Relaxed structures: Im-3m Cr(111) on P63/mmc MoS2(0001)

4 cells of Cr(111) on 7 of MoS2(0001), with [1-10] along [5-4-10]; the film is strained by +0.6% and +0.6% in the plane and −0.7% along its normal. The learned potential PET-MAD placed the film on the substrate, for up to three pairs of terminations. DFT then relaxed up to 6 Å on each side of the interface, with the rest of the substrate held and the rest of the film rigid, and the same atoms of each slab alone.

The interface (Cr56Mo28S56), relaxed in r2SCAN+rVV10:
140
Lattice="-1.5874 8.2483 0 -6.3495 -5.4989 0 0 0 48" pbc="T T F"
S -6.351 -1.832 6.891
S -3.176 -1.832 6.891
S -4.763 0.918 6.891
S -1.589 0.918 6.891
S -6.351 3.667 6.891
S -3.176 3.667 6.891
S -1.589 6.417 6.891
Mo -6.352 -3.666 8.447
Mo -4.764 -0.916 8.447
Mo -1.59 -0.916 8.447
Mo -6.352 1.833 8.447
Mo -3.177 1.833 8.447
Mo -4.764 4.583 8.447
Mo -1.59 4.583 8.447
S -6.352 -1.831 10.002
S -3.177 -1.831 10.002
S -4.764 0.918 10.002
S -1.589 0.918 10.002
S -6.352 3.668 10.002
S -3.177 3.668 10.002
S -1.589 6.417 10.002
S -6.349 -3.666 13.052
S -4.762 -0.916 13.052
S -1.587 -0.916 13.052
S -6.349 1.833 13.052
S -3.175 1.833 13.052
S -4.762 4.582 13.052
S -1.587 4.582 13.052
Mo -6.349 -1.833 14.608
Mo -3.175 -1.833 14.608
Mo -4.762 0.916 14.608
Mo -1.587 0.916 14.608
Mo -6.349 3.666 14.608
Mo -3.175 3.666 14.608
Mo -1.587 6.415 14.608
S -6.349 -3.666 16.163
S -4.762 -0.916 16.163
S -1.587 -0.916 16.163
S -6.349 1.833 16.163
S -3.175 1.833 16.163
S -4.762 4.582 16.163
S -1.587 4.582 16.163
S -6.349 -1.833 19.253
S -3.175 -1.833 19.253
S -4.762 0.916 19.253
S -1.587 0.916 19.253
S -6.349 3.666 19.253
S -3.175 3.666 19.253
S -1.587 6.415 19.253
Mo -6.349 -3.666 20.809
Mo -4.762 -0.916 20.809
Mo -1.587 -0.916 20.809
Mo -6.349 1.833 20.809
Mo -3.175 1.833 20.809
Mo -4.762 4.582 20.809
Mo -1.587 4.582 20.809
S -6.349 -1.833 22.365
S -3.175 -1.833 22.365
S -4.762 0.916 22.365
S -1.587 0.916 22.365
S -6.349 3.666 22.365
S -3.175 3.666 22.365
S -1.587 6.415 22.365
S -4.692 -0.945 25.435
S -4.597 4.629 25.438
S -6.339 -3.655 25.483
S -1.442 -0.898 25.48
S -6.24 1.762 25.467
S -3.065 1.882 25.508
S -1.486 4.602 25.579
Mo -6.223 3.681 26.909
Mo -3.077 -1.738 26.958
Mo -4.573 0.844 27
Mo -6.225 -1.805 27.065
Mo -1.577 0.853 27.062
Mo -3.067 3.7 27.092
Mo -1.514 6.434 27.101
S -6.103 1.887 28.437
S -6.248 -3.771 28.451
S -4.759 4.711 28.489
S -4.594 -1.003 28.761
S -3.18 1.906 28.849
S -1.442 4.58 28.829
S -1.203 -0.829 29.039
Cr -3.002 -0.017 30.244
Cr -3.569 3.966 30.241
Cr -6.086 -2.49 30.274
Cr -7.125 1.304 30.332
Cr -3.741 -2.333 31.139
Cr -0.553 0.497 31.126
Cr -4.561 1.84 31.136
Cr -1.366 4.584 31.202
Cr -6.121 3.659 31.905
Cr -5.332 -0.417 31.981
Cr -2.125 2.27 31.967
Cr -2.991 6.394 31.965
Cr -6.124 -2.741 32.793
Cr -2.952 -0.002 32.79
Cr -6.928 1.372 32.804
Cr -3.732 4.115 32.79
Cr -3.749 -2.3 33.645
Cr -0.564 0.455 33.646
Cr -4.535 1.838 33.65
Cr -1.364 4.581 33.671
Cr -5.329 -0.461 34.493
Cr -2.154 2.288 34.492
Cr -6.122 3.665 34.48
Cr -2.951 6.413 34.49
Cr -6.122 -2.754 35.346
Cr -2.948 -0.003 35.344
Cr -6.916 1.373 35.347
Cr -3.742 4.121 35.346
Cr -3.74 -2.296 36.196
Cr -0.566 0.453 36.196
Cr -4.534 1.828 36.196
Cr -1.359 4.577 36.196
Cr -5.328 -0.463 37.041
Cr -2.153 2.286 37.041
Cr -6.122 3.661 37.041
Cr -2.947 6.41 37.041
Cr -6.122 -2.755 37.887
Cr -2.947 -0.005 37.887
Cr -6.915 1.37 37.887
Cr -3.74 4.119 37.887
Cr -3.74 -2.296 38.733
Cr -0.566 0.453 38.733
Cr -4.534 1.828 38.733
Cr -1.359 4.577 38.733
Cr -5.328 -0.463 39.579
Cr -2.153 2.286 39.579
Cr -6.122 3.661 39.579
Cr -2.947 6.41 39.579
Cr -6.122 -2.755 40.425
Cr -2.947 -0.005 40.425
Cr -6.915 1.37 40.425
Cr -3.74 4.119 40.425
Cr -3.74 -2.296 41.27
Cr -0.566 0.453 41.27
Cr -4.534 1.828 41.27
Cr -1.359 4.577 41.27

The strained slab of Im-3m Cr(111) alone (Cr56), relaxed in r2SCAN+rVV10:
56
Lattice="-1.5874 8.2483 0 -6.3495 -5.4989 0 0 0 24" pbc="T T F"
Cr -5.639 -2.832 6.501
Cr -2.464 -0.083 6.501
Cr -6.433 1.292 6.501
Cr -3.258 4.041 6.501
Cr -3.255 -2.368 7.41
Cr -0.08 0.382 7.41
Cr -4.049 1.757 7.41
Cr -0.874 4.506 7.41
Cr -4.844 -0.539 8.118
Cr -1.669 2.21 8.118
Cr -5.638 3.585 8.118
Cr -2.463 6.335 8.118
Cr -5.636 -2.825 9.044
Cr -2.461 -0.076 9.044
Cr -6.43 1.299 9.044
Cr -3.255 4.048 9.044
Cr -3.255 -2.366 9.884
Cr -0.08 0.383 9.884
Cr -4.049 1.758 9.884
Cr -0.874 4.507 9.884
Cr -4.842 -0.532 10.716
Cr -1.667 2.217 10.716
Cr -5.636 3.592 10.716
Cr -2.461 6.341 10.716
Cr -5.636 -2.824 11.579
Cr -2.461 -0.075 11.579
Cr -6.429 1.3 11.579
Cr -3.255 4.049 11.579
Cr -3.255 -2.368 12.423
Cr -0.081 0.382 12.423
Cr -4.049 1.756 12.423
Cr -0.874 4.506 12.423
Cr -4.843 -0.535 13.269
Cr -1.668 2.215 13.269
Cr -5.636 3.589 13.269
Cr -2.462 6.339 13.269
Cr -5.636 -2.826 14.114
Cr -2.462 -0.077 14.114
Cr -6.43 1.298 14.114
Cr -3.255 4.048 14.114
Cr -3.255 -2.368 14.96
Cr -0.081 0.382 14.96
Cr -4.049 1.756 14.96
Cr -0.874 4.506 14.96
Cr -4.843 -0.535 15.806
Cr -1.668 2.215 15.806
Cr -5.636 3.589 15.806
Cr -2.462 6.339 15.806
Cr -5.636 -2.826 16.652
Cr -2.462 -0.077 16.652
Cr -6.43 1.298 16.652
Cr -3.255 4.048 16.652
Cr -3.255 -2.368 17.498
Cr -0.081 0.382 17.498
Cr -4.049 1.756 17.498
Cr -0.874 4.506 17.498
